Relaxed structures: AuPd on amorphous HfO2

The learned potential PET-MAD made the oxide and the electrode by melting and quenching. DFT then relaxed the atoms toward forces of 0.1 eV/Å.

A periodic stack of oxide and electrode (Au39Hf42O84Pd38), relaxed in r2SCAN:
203
Lattice="10.5 0 0 0 10.5 0 0 0 27.464" pbc="T T T"
Hf 6.277 3.867 0.137
Hf 10.153 8.456 0.053
O 7.641 5.505 0.159
Hf 1.168 1.857 0.357
Hf 8.172 1.152 0.674
O 2.014 0.103 0.926
O 9.274 9.884 1.136
O 6.456 2.259 1.298
O 9.985 4.917 1.348
O 1.299 8.16 1.323
O 9.849 2.04 1.377
O 2.314 5.641 1.646
O 4.23 9.751 1.591
O 9.438 7.366 1.798
O 6.847 7.54 1.803
O 7.032 10.352 1.916
O 5.966 4.799 1.974
O 1.643 2.702 2.252
Hf 8.068 5.696 2.282
Hf 0.76 6.489 2.462
Hf 2.434 9.407 2.6
Hf 8.187 8.83 2.716
O 8.12 3.717 2.777
Hf 10.179 3.413 2.908
O 4.353 1.697 3.044
Hf 5.459 0.028 3.132
Hf 6.035 3.239 3.281
O 1.667 0.378 3.731
O 9.859 5.431 3.705
O 1.565 7.762 3.918
Hf 2.635 2.421 3.951
O 7.937 6.893 3.981
O 4.023 9.28 4.061
O 6.725 1.573 4.288
O 9.608 2.079 4.292
O 1.435 4.092 4.31
O 6.652 9.186 4.292
O 9.299 9.574 4.251
O 4.356 3.635 4.554
O 6.986 4.287 4.987
Hf 0.138 0.538 5.127
Hf 8.795 5.812 5.467
Hf 4.965 8.19 5.562
O 1.513 2.027 5.759
Hf 7.903 2.483 5.751
O 5.405 6.311 5.763
Hf 7.977 9.325 5.931
Hf 1.384 7.774 5.968
O 0.393 6.028 6.062
O 9.409 3.89 6.204
O 8.741 0.667 6.329
Hf 1.094 4.039 6.28
Hf 5.087 4.424 6.258
O 0.59 9.491 6.304
O 8.633 7.544 6.512
O 3.239 7.926 6.557
O 3.055 4.424 6.798
O 6.134 9.182 6.77
O 6.311 2.871 6.982
Pd 3.377 7.467 8.785
Pd 8.571 7.833 8.809
Pd 3.516 4.757 8.887
Pd 6.041 5.595 8.915
Au 8.656 5.127 8.98
Au 0.714 7.66 8.951
Au 9.202 2.398 9.12
Pd 6.512 2.854 9.076
Au 0.855 4.911 9.114
Au 5.907 8.385 9.065
Au 0.088 10.317 9.053
Au 7.787 10.499 9.149
Au 2.943 10.127 9.198
Pd 3.943 2.222 9.304
Pd 1.361 2.254 9.305
Pd 5.349 0.296 10.433
Au 2.191 6.384 11.139
Pd 9.842 6.57 11.128
Pd 7.1 7.104 11.141
Pd 4.724 5.462 11.238
Pd 9.067 9.181 11.206
Au 7.319 4.361 11.295
Pd 4.294 8.289 11.259
Au 1.459 9.045 11.346
Au 7.66 1.572 11.425
Pd 2.446 3.704 11.439
Au 10.128 3.837 11.373
Pd 0.013 1.119 11.487
Au 2.81 1.014 11.597
Pd 5.076 2.814 11.644
Au 6.567 9.511 12.456
Au 0.729 5.429 13.446
Au 8.386 5.854 13.416
Pd 8.659 3.022 13.532
Au 5.524 6.988 13.466
Pd 2.763 7.69 13.505
Au 10.372 8.066 13.466
Pd 4.092 10.097 13.54
Au 8.981 0.178 13.558
Au 0.971 2.645 13.625
Pd 3.436 5.016 13.677
Pd 6.3 1.44 13.833
Pd 6.059 4.231 13.81
Pd 1.313 10.43 13.769
Au 3.683 2.305 14.002
Pd 7.796 8.278 14.55
Au 5.315 8.873 15.608
Au 9.926 1.64 15.745
Au 9.786 4.328 15.693
Pd 2.049 3.895 15.905
Au 1.8 6.529 15.851
Pd 9.64 6.931 15.935
Au 2.532 9.135 15.858
Pd 10.213 9.491 15.889
Au 7.53 0.092 15.956
Pd 7.345 2.883 15.98
Au 7.127 5.712 15.96
Pd 4.464 6.327 15.966
Pd 2.142 1.25 16.086
Pd 4.873 0.985 16.18
Au 4.75 3.696 16.26
Au 0.611 2.685 18.047
Pd 0.512 5.282 18.013
Au 6.141 7.627 18.037
Pd 3.184 5.09 18.133
Pd 8.662 9.061 18.14
Pd 8.577 3.861 18.209
Au 3.379 7.694 18.182
Au 0.635 7.899 18.22
Au 0.695 0.031 18.334
Au 8.667 1.213 18.35
Pd 3.344 2.494 18.333
Pd 8.568 6.456 18.296
Au 3.436 10.349 18.305
Au 6.129 2.39 18.418
Au 6.159 10.235 18.416
Pd 5.996 5.032 18.459
O 2.437 2.063 20.282
O 6.992 5.311 20.483
O 0.327 6.218 20.751
O 9.455 3.564 20.97
O 5.43 2.72 21.052
Hf 7.521 3.429 21.099
Hf 6.89 7.27 21.111
Hf 0.099 8.101 21.206
O 8.605 8.48 21.186
O 4.917 7.2 21.305
O 7.6 1.295 21.356
O 10.32 10.328 21.448
Hf 0.616 4.432 21.525
Hf 1.68 0.558 21.588
O 3.781 0.238 21.713
Hf 3.524 2.968 21.653
O 1.97 8.913 21.743
O 6.137 9.48 21.716
O 2.759 4.749 21.839
Hf 5.707 0.932 22.134
Hf 4.107 8.692 22.205
Hf 8.532 10.348 22.429
O 1.419 2.422 22.487
O 7.465 6.563 22.857
O 7.398 3.572 23.118
O 4.406 2.162 23.341
O 0.582 5.133 23.315
O 10.408 7.839 23.252
O 2.904 7.461 23.603
O 1.592 0.215 23.719
O 9.443 1.191 23.741
O 6.814 0.8 23.822
Hf 2.472 5.325 23.873
O 8.03 9.067 23.995
Hf 6.617 5.25 24.117
O 4.579 5.496 24.134
O 4.928 8.977 24.052
Hf 1.445 8.837 24.261
Hf 0.811 1.993 24.632
O 2.509 3.477 24.688
Hf 8.941 7.406 24.781
Hf 8.088 2.293 24.878
O 9.855 3.362 25.015
O 8.387 5.445 25.108
O 6.361 7.04 25.223
Hf 4.236 2.477 25.336
Hf 4.263 7.358 25.304
Hf 6.564 9.736 25.263
O 6.155 3.464 25.438
O 10.47 8.877 25.573
O 2.475 6.153 25.76
O 5.028 0.712 25.927
O 2.777 8.878 25.885
O 7.708 0.657 26.239
O 0.034 1.215 26.34
O 2.636 1.433 26.252
O 10.12 6.596 26.523
O 8.079 8.312 26.57
Hf 9.63 4.652 26.707
O 5.277 8.81 26.71
O 8.171 3.07 26.951
O 1.168 3.844 27.069
O 4.717 6.181 27.1
Hf 3.649 10.217 27.072
O 4.228 3.516 27.214
Hf 2.875 5.019 27.362
Hf 6.48 7.229 27.383

A periodic stack of oxide and electrode (Au39Hf42O84Pd38), relaxed in r2SCAN:
203
Lattice="10.5 0 0 0 10.5 0 0 0 27.2392" pbc="T T T"
O 10.107 0.013 0.13
O 7.276 0.63 0.101
O 6.581 4.714 0.147
O 4.491 3.317 0.244
Hf 3.345 1.592 0.288
O 1.91 5.679 0.323
Hf 6.692 2.625 0.787
O 8.663 3.26 0.801
Hf 5.824 10.04 0.938
Hf 6.105 6.654 1.038
O 4.62 8.362 1.021
O 1.848 8.191 1.05
O 7.284 8.579 1.206
O 10.15 5.254 1.255
O 4.232 5.922 1.278
O 9.893 8.024 1.385
O 2.556 0.212 1.575
O 5.123 1.375 1.686
Hf 0.279 3.346 1.664
Hf 0.565 9.77 1.744
O 2.409 2.783 1.821
O 7.804 5.97 1.984
Hf 0.917 6.621 2.09
Hf 3.944 4.188 2.259
O 0.265 1.385 2.389
O 5.947 3.897 2.354
O 7.471 1.941 2.772
O 9.178 9.885 2.846
Hf 8.347 7.922 2.891
O 5.89 9.902 2.97
O 1.341 4.704 3.112
O 5.891 7.303 3.23
Hf 4.265 8.525 3.192
Hf 2.394 1.205 3.422
O 2.669 7.183 3.356
Hf 7.608 4.25 3.476
O 9.51 3.362 3.638
O 10.045 7.008 3.718
O 1.331 9.805 3.72
Hf 9.144 1.14 3.789
O 3.978 2.555 3.849
Hf 5.77 1.31 3.858
O 4.13 5.055 4.024
O 3.885 10.427 4.21
O 7.743 5.87 4.616
O 1.241 2.035 4.8
O 6.404 3.396 4.848
O 7.944 8.408 4.821
Hf 0.812 3.928 4.929
O 7.416 0.683 4.985
Hf 3.077 6.384 5.23
O 4.301 8.086 5.253
O 9.83 0.244 5.503
Hf 4.58 3.67 5.632
Hf 6.3 7.122 5.577
Hf 0.878 9.292 5.62
Hf 9.432 6.672 5.739
O 1.311 7.262 5.751
O 2.527 4.452 5.86
O 4.897 1.511 5.951
O 10.068 4.86 6.1
O 4.969 5.699 6.213
Hf 8.139 9.806 6.316
Hf 4.345 10.137 6.31
O 9.768 8.521 6.624
O 6.164 9.128 6.563
O 2.389 10.01 6.579
O 7.745 6.831 6.919
Au 5.052 3.418 8.784
Au 7.319 1.263 8.858
Pd 6.491 9.055 8.883
Au 4.434 0.609 8.975
Pd 10.069 1.97 9.016
Pd 2.333 2.675 9.001
Au 7.945 4.007 8.985
Au 0.26 4.707 9.029
Pd 2.954 5.462 9.015
Au 5.704 6.184 8.998
Au 8.573 6.819 9.049
Pd 0.908 7.488 9.023
Pd 3.706 8.315 8.98
Au 9.31 9.711 9.044
Au 1.575 10.375 8.997
Au 5.763 1.873 11.239
Pd 3.562 3.864 11.22
Pd 6.378 4.585 11.217
Au 5 9.405 11.239
Pd 7.712 10.139 11.246
Pd 0.028 0.404 11.281
Au 2.827 1.121 11.265
Pd 8.561 2.5 11.255
Pd 0.775 3.198 11.283
Pd 9.184 5.335 11.272
Pd 1.449 5.988 11.313
Au 4.21 6.606 11.274
Pd 7.052 7.366 11.273
Pd 9.839 8.027 11.264
Au 2.064 8.728 11.254
Au 4.573 0.611 13.534
Au 7.418 1.321 13.514
Pd 10.171 1.988 13.52
Au 2.441 2.701 13.543
Pd 5.209 3.408 13.532
Au 8.031 4.108 13.497
Pd 3.064 5.419 13.537
Au 5.935 6.135 13.543
Au 3.729 8.234 13.547
Au 9.426 9.631 13.516
Au 0.29 4.767 13.559
Pd 8.726 6.873 13.564
Pd 0.945 7.525 13.583
Au 6.634 8.92 13.581
Au 1.703 10.346 13.556
Au 0.161 0.425 15.818
Pd 2.918 1.05 15.795
Pd 5.795 1.74 15.757
Pd 8.598 2.496 15.754
Pd 0.886 3.165 15.79
Pd 3.662 3.836 15.767
Pd 6.459 4.5 15.767
Pd 9.203 5.29 15.829
Pd 1.482 5.968 15.791
Au 4.29 6.598 15.774
Pd 9.942 8.029 15.834
Pd 2.18 8.743 15.833
Au 7.859 10.165 15.829
Pd 7.162 7.271 15.869
Au 4.954 9.472 15.853
Pd 2.064 4.405 17.95
Pd 9.114 0.932 18.029
Au 4.221 2.162 17.959
Au 7.021 2.858 18.019
Au 9.837 3.62 18.039
Au 4.887 5.063 18.025
Au 6.278 0.124 18.139
Pd 1.396 1.675 18.147
Pd 7.632 5.615 18.117
Au 10.447 6.421 18.12
Au 2.733 7.19 18.073
Au 5.519 7.84 18.101
Au 8.316 8.468 18.103
Au 0.701 9.312 18.074
Pd 3.409 9.989 18.123
Pd 3.567 3.746 19.933
Au 9.606 9.873 20.123
O 7.289 4.52 20.291
O 10.484 6.242 20.409
O 2.799 0.532 20.487
O 7.645 7.71 20.893
Hf 1.426 1.897 20.972
Hf 8.49 5.98 20.96
O 5.638 9.879 21.168
O 1.89 3.845 21.321
O 10.147 1.654 21.676
O 4.693 2.627 21.67
Hf 4.226 0.538 21.843
Hf 6.315 3.894 21.933
Hf 1.131 5.706 21.977
Hf 6.978 8.931 22.273
O 9.102 9.701 22.309
O 3.185 5.853 22.471
O 9.731 5.346 22.56
O 7.295 5.497 22.664
O 7.757 2.857 22.803
O 3.163 9.417 22.818
O 2.462 1.726 22.852
Hf 8.895 1.131 23.138
O 1.147 7.507 23.074
Hf 3.191 3.676 23.163
O 7.012 0.299 23.292
O 5.464 7.838 23.427
Hf 3.331 7.533 23.613
O 5.121 4.267 23.667
O 1.345 4.456 23.733
O 8.226 7.861 23.786
Hf 10.167 8.66 23.824
O 4.622 0.79 24.012
Hf 8.78 4.351 23.961
O 0.651 10.472 24.229
Hf 2.84 0.008 24.535
O 9.68 2.535 24.488
Hf 6.743 7.096 24.876
O 7.318 5.063 25.13
O 8.736 0.21 25.154
Hf 6.335 0.565 25.215
O 2.61 6.339 25.219
O 3.235 3.613 25.266
O 3.146 8.728 25.4
O 9.909 5.066 25.592
Hf 5.271 4.251 25.732
Hf 1.469 4.7 25.743
O 10.048 8.272 25.713
Hf 0.023 1.243 25.832
O 6.41 2.537 25.828
O 6.668 9.083 25.811
O 2.052 1.041 26.086
O 5.127 6.455 26.125
O 4.654 0.353 26.577
O 7.825 7.022 26.696
Hf 8.616 9.1 26.78
O 0.692 3.007 26.919
Hf 3.17 7.226 27.016
Hf 8.608 5.199 27.186

A periodic stack of oxide and electrode (Au39Hf42O84Pd38), relaxed in r2SCAN:
203
Lattice="10.5 0 0 0 10.5 0 0 0 27.1851" pbc="T T T"
O 3.297 4.578 0.075
O 3.148 7.859 0.309
Hf 1.238 0.807 0.492
Hf 7.839 3.796 0.538
Hf 5.024 5.713 0.532
O 9.53 0.736 0.563
O 0.791 9.28 0.628
O 9.339 7.435 0.732
O 7.529 9.363 0.848
O 7.077 5.628 0.901
O 5.086 0.891 1.244
Hf 3.961 2.825 1.241
Hf 1.322 7.47 1.311
O 7.292 1.833 1.431
O 5.474 7.486 1.485
Hf 4.292 9.311 1.537
Hf 7.512 7.518 1.748
O 2.706 0.057 1.798
O 1.894 3.201 1.762
O 8.902 3.652 2.227
O 4.746 4.555 2.195
Hf 9.175 1.561 2.407
O 0.575 0.9 2.483
O 1.341 5.959 2.8
O 2.829 8.249 2.874
O 0.232 8.414 3.002
Hf 6.058 1.114 3.108
O 4.432 2.377 3.239
O 5.102 9.802 3.356
O 8.058 0.37 3.469
O 8.346 6.076 3.523
O 7.381 8.35 3.545
Hf 1.512 9.991 3.52
Hf 1.357 3.931 3.665
O 9.964 2.543 4.055
O 6.864 2.849 4.084
O 5.189 6.271 4.137
Hf 8.552 4.128 4.297
Hf 5.092 4.163 4.258
Hf 3.12 6.801 4.298
Hf 10.253 6.945 4.262
O 3.07 4.721 4.454
O 10.413 4.939 4.733
O 2.927 0.145 4.839
O 10.383 10.408 4.95
Hf 6.935 6.907 4.964
O 1.674 2.571 5.102
Hf 8.198 9.708 5.141
O 6.243 0.623 5.241
O 1.423 7.247 5.278
O 6.903 4.904 5.429
O 8.966 7.824 5.521
Hf 4.735 9.593 5.467
O 3.912 7.869 5.723
Hf 10.302 1.668 5.926
O 4.84 2.915 5.967
O 6.545 8.633 5.978
O 8.704 3.111 6.133
Hf 3.112 1.685 6.252
Hf 6.875 2.243 6.336
O 8.424 0.685 6.551
O 4.158 0.144 7.053
Pd 0.845 6.35 7.089
O 1.359 1.313 7.208
Pd 8.247 0.775 8.805
Pd 7.591 3.579 8.873
Au 2.151 4.99 8.937
Au 9.649 5.612 8.918
Pd 6.944 6.311 8.935
Pd 4.219 7.142 8.934
Au 9.13 8.388 8.877
Au 6.407 9.043 8.926
Au 0.467 0.132 9.006
Pd 2.841 2.29 9.009
Au 10.331 2.946 9.005
Pd 4.902 4.396 8.954
Au 1.521 7.987 8.97
Pd 3.806 9.95 9.005
Au 5.615 1.742 9.076
Pd 6.744 0.228 11.126
Pd 8.689 2.307 11.109
Pd 3.99 1.021 11.239
Au 1.171 1.735 11.231
Au 3.348 3.815 11.215
Pd 0.501 4.503 11.197
Au 8.126 5.127 11.183
Au 5.362 5.924 11.167
Pd 2.615 6.625 11.195
Pd 10.293 7.258 11.155
Pd 7.514 7.932 11.2
Pd 4.689 8.706 11.195
Au 1.952 9.478 11.191
Pd 9.451 10.063 11.158
Au 7.147 1.836 13.328
Au 9.968 1.211 13.38
Au 9.356 3.989 13.371
Au 6.487 4.623 13.414
Au 0.961 6.117 13.402
Pd 8.667 6.784 13.405
Au 0.201 8.917 13.37
Pd 7.915 9.569 13.394
Pd 2.359 0.548 13.486
Au 4.41 2.595 13.484
Pd 1.659 3.32 13.475
Au 3.775 5.416 13.507
Au 5.902 7.5 13.467
Au 3.077 8.238 13.481
Au 5.135 10.27 13.45
Pd 8.341 0.705 15.642
Pd 10.499 2.869 15.623
Pd 7.707 3.426 15.556
Pd 9.854 5.622 15.635
Au 0.687 0.073 15.656
Pd 5.554 1.364 15.686
Au 2.184 4.945 15.748
Au 7.027 6.213 15.713
Au 1.425 7.758 15.732
Au 9.054 8.424 15.668
Pd 6.276 9.091 15.738
Pd 3.499 9.835 15.747
Pd 2.826 2.131 15.772
Pd 4.246 6.98 15.799
Pd 4.872 4.067 15.893
Pd 9.004 4.184 17.723
Pd 10.071 1.348 17.79
Pd 6.986 2.11 17.753
Au 2.269 0.512 18.037
Au 1.638 3.355 17.968
Au 0.759 6.143 18.009
Au 8.531 6.931 18.026
Pd 0.192 8.979 18.007
Au 7.889 9.74 17.972
Au 5.085 10.364 18.019
Au 6.36 4.83 18.125
Pd 3.645 5.47 18.134
Au 5.747 7.603 18.105
Au 2.936 8.248 18.13
Pd 4.336 2.559 18.231
Pd 8.347 1.241 19.719
Au 10.16 3.191 19.817
O 3.815 5.345 20.349
O 4.303 1.859 20.479
Hf 1.908 5.016 20.596
O 0.792 6.686 20.695
Hf 1.164 8.905 20.701
O 9.56 8.772 20.846
O 0.969 0.344 20.936
Hf 5.64 5.649 21.103
O 5.573 7.649 21.135
O 1.721 3.081 21.288
O 6.496 3.742 21.269
O 3.072 9.483 21.442
Hf 2.684 1.232 21.538
Hf 6.008 1.738 21.649
O 8.244 1.65 21.693
O 9.999 4.528 21.808
O 6.558 10.227 21.751
O 7.695 5.897 22.041
Hf 9.671 6.818 22.109
Hf 8.649 10.012 22.12
Hf 4.932 9.158 22.176
Hf 8.125 3.835 22.606
O 2.212 5.183 22.62
O 0.72 8.281 22.635
O 4.387 0.869 22.849
O 5.016 5.748 23.004
O 8.198 8.185 23.011
Hf 0.902 3.615 23.205
O 6.732 2.378 23.429
O 1.966 1.836 23.481
O 9.904 0.046 23.592
O 9.612 2.914 23.875
O 9.888 5.995 23.914
Hf 6.855 6.844 23.897
O 5.364 8.366 23.962
O 7.26 4.751 24.306
Hf 3.356 5.464 24.274
Hf 1.009 9.218 24.355
O 4.162 3.461 24.531
O 2.55 7.312 24.614
Hf 3.517 1.431 24.833
O 2.95 9.912 24.853
O 1.665 4.349 24.974
Hf 6.088 3.263 25.076
Hf 9.509 1.446 25.295
O 5.41 1.316 25.524
O 10.314 8.196 25.498
O 7.739 7.107 25.625
Hf 4.032 8.279 25.626
O 4.854 6.313 25.684
O 8.163 10.386 25.675
O 0.523 0.141 25.792
Hf 9.551 6.323 25.862
O 7.771 2.4 26.121
O 0.363 2.454 26.584
O 2.923 1.809 26.781
O 9.41 4.541 26.763
O 5.148 9.499 26.801
Hf 6.644 0.51 26.948
Hf 1.326 4.169 26.977
O 0.914 6.13 27.044
Hf 9.371 9.304 26.993
O 5.721 3.692 27.126

A periodic stack of oxide and electrode (Au39Hf42O84Pd38), relaxed in r2SCAN:
203
Lattice="10.5 0 0 0 10.5 0 0 0 27.1501" pbc="T T T"
Hf 5.742 1.702 0.042
Hf 8.43 4.509 0.066
Hf 8.898 8.962 0.135
Hf 5.788 6.594 0.279
O 2.069 0.115 0.588
O 4.606 0.116 0.849
O 7.113 8.364 0.829
O 1.509 5.045 0.943
O 10.004 7.418 0.943
O 2.077 7.817 1.076
O 7.17 0.707 1.25
O 4.615 8.089 1.384
O 4.116 5.495 1.465
O 7.157 5.463 1.489
O 5.302 2.873 1.556
O 0.053 1.992 1.721
O 2.75 2.874 1.702
O 9.618 4.608 1.662
O 9.725 9.825 1.759
Hf 5.988 9.628 2.208
Hf 2.963 0.768 2.34
Hf 0.875 3.795 2.4
Hf 8.712 1.208 2.538
Hf 0.403 8.159 2.629
O 7.901 2.969 2.921
Hf 4.317 3.84 2.942
Hf 3.746 7.021 2.917
O 1.84 9.745 3.103
Hf 8.293 4.991 3.211
O 4.495 0.021 3.415
O 1.733 6.78 3.437
O 9.45 6.799 3.431
O 7.478 10.284 3.593
O 5.43 8.224 3.696
O 5.016 5.556 3.765
O 2.409 4.313 3.875
O 2.155 1.652 4.012
O 10.027 3.988 4.119
O 9.646 1.073 4.51
O 10.382 8.909 4.548
O 4.697 2.899 4.698
Hf 1.146 10.487 4.904
O 7.553 5.984 4.96
O 3.54 7.294 5.045
Hf 1.909 5.906 5.339
Hf 4.578 9.249 5.297
Hf 9.16 7.355 5.363
Hf 7.898 0.168 5.499
Hf 2.684 2.902 5.673
Hf 5.421 6.062 5.704
Hf 9.931 2.845 5.789
O 5.908 0.291 5.878
O 2.77 9.903 5.896
O 7.861 2.205 5.968
O 0.975 1.615 6.215
O 1.093 4.092 6.154
O 0.283 6.669 6.178
O 3.523 5.013 6.264
O 8.354 8.94 6.3
Hf 5.791 2.469 6.457
O 5.62 7.921 6.463
O 6.076 4.424 6.669
O 3.881 2.111 7.05
Pd 3.449 0.227 8.084
Pd 6.138 0.152 8.264
Au 9.01 3.595 8.505
Pd 3.524 5.546 8.47
Au 8.813 0.911 8.629
Pd 6.214 5.204 8.625
Pd 5.721 7.95 8.562
Pd 8.355 8.786 8.61
Au 8.757 6.203 8.824
Au 1.209 3.81 8.946
Pd 0.955 6.424 8.939
Pd 3.126 8.306 8.885
Au 0.547 9.004 8.894
Au 1.007 1.118 8.985
Pd 6.687 2.546 9.341
Pd 4.516 1.141 10.323
Au 4.594 3.83 10.461
Pd 4.749 6.438 10.776
Au 7.149 10.497 10.773
Pd 9.857 2.427 10.932
Au 7.271 7.601 10.857
Pd 7.411 4.745 10.962
Au 4.744 9.095 10.986
Pd 2.32 5.142 11.107
Au 10.129 5.051 11.148
Pd 9.948 7.686 11.122
Pd 9.872 10.297 11.078
Au 2.23 2.502 11.166
Au 2.187 10.341 11.227
Au 2.196 7.705 11.37
Au 6.123 2.367 12.236
Au 8.397 1.034 13.137
Au 5.817 4.936 13.123
Au 8.741 3.654 13.165
Pd 8.467 6.271 13.228
Au 8.406 8.893 13.247
Au 0.617 1.443 13.283
Pd 3.539 1.399 13.309
Au 5.858 7.644 13.254
Pd 0.659 9.113 13.329
Pd 5.841 10.362 13.281
Pd 0.734 6.408 13.358
Au 1.845 3.915 13.506
Pd 3.441 6.283 13.472
Pd 3.399 9.106 13.567
Au 5.662 2.274 15.031
Pd 1.939 0.275 15.325
Au 10.223 4.626 15.365
Au 9.776 10.31 15.428
Au 7.518 4.925 15.533
Au 9.91 7.439 15.523
Pd 8.348 2.334 15.574
Pd 7.261 7.602 15.636
Au 2.985 2.822 15.705
Au 4.812 4.874 15.695
Au 7.095 10.331 15.743
Pd 2.199 5.527 15.752
Au 4.596 7.634 15.827
Au 1.971 8.17 15.782
Pd 4.433 10.361 15.805
Pd 0.424 2.13 16.435
Pd 8.712 8.953 17.64
Au 6.595 3.454 17.813
Pd 9.25 3.734 17.845
Pd 1.321 4.36 17.926
Pd 5.949 6.121 17.879
Au 8.599 6.303 17.855
Pd 6.04 8.789 17.891
Au 0.695 9.993 17.896
Au 5.556 0.95 18.05
Au 2.858 1.339 17.992
Au 8.368 1.096 18.059
Pd 0.682 7.23 18.067
Pd 3.351 9.17 18.145
Pd 3.957 3.822 18.171
Au 3.299 6.456 18.191
Pd 0.346 2.017 19.106
O 0.427 7.546 20.183
Hf 8.395 3.477 20.364
O 1.336 0.969 20.609
O 3.189 9.448 20.702
Hf 1.115 9.302 20.834
O 5.152 0.562 20.874
O 4.093 3.064 20.893
O 9.003 5.376 20.996
O 10.116 2.799 21.083
Hf 3.263 1.145 21.226
O 7.584 1.87 21.182
O 6.576 4.292 21.175
O 7.082 8.325 21.153
O 5.138 6.707 21.317
Hf 5.129 9.014 21.427
Hf 3.979 5.029 21.475
O 2.091 5.436 21.611
Hf 7.237 6.273 21.6
O 9.892 10.07 21.574
Hf 0.301 6.302 21.783
Hf 5.887 2.378 22.002
Hf 0.012 1.472 22.524
O 8.988 7.415 22.619
O 1.246 8.077 22.587
Hf 8.253 9.341 22.594
O 1.941 0.224 22.76
O 6.335 10.069 22.835
O 4.148 1.586 23.061
O 4.187 8.714 23.24
O 4.632 4.471 23.266
O 1.524 2.714 23.525
O 7.147 5.72 23.534
O 8.953 0.46 23.654
O 10.368 5.565 23.673
O 6.727 2.74 23.845
O 9.508 2.858 23.785
Hf 2.301 9.111 23.967
O 7.537 8.466 24.494
Hf 8.778 6.706 24.595
Hf 2.883 1.625 24.663
Hf 6 4.463 24.695
Hf 5.699 9.441 24.682
Hf 0.419 3.936 24.836
Hf 8.267 1.747 25.032
O 1.279 0.345 25.163
O 3.754 10.241 25.276
O 6.534 0.543 25.597
O 1.996 5.235 25.645
O 9.903 7.974 25.703
O 2.151 8.062 25.687
O 4.242 2.583 25.975
O 9.823 5.41 26.072
O 7.317 5.917 26.052
O 5.061 8.075 26.091
O 1.716 2.731 26.174
O 4.82 5.197 26.218
O 9.638 2.864 26.288
O 9.242 0.319 26.415
O 7.062 3.174 26.368
Hf 0.948 6.734 26.771
Hf 0.515 1.177 26.897
Hf 3.117 4.216 26.997
Hf 3.366 9.031 27.075
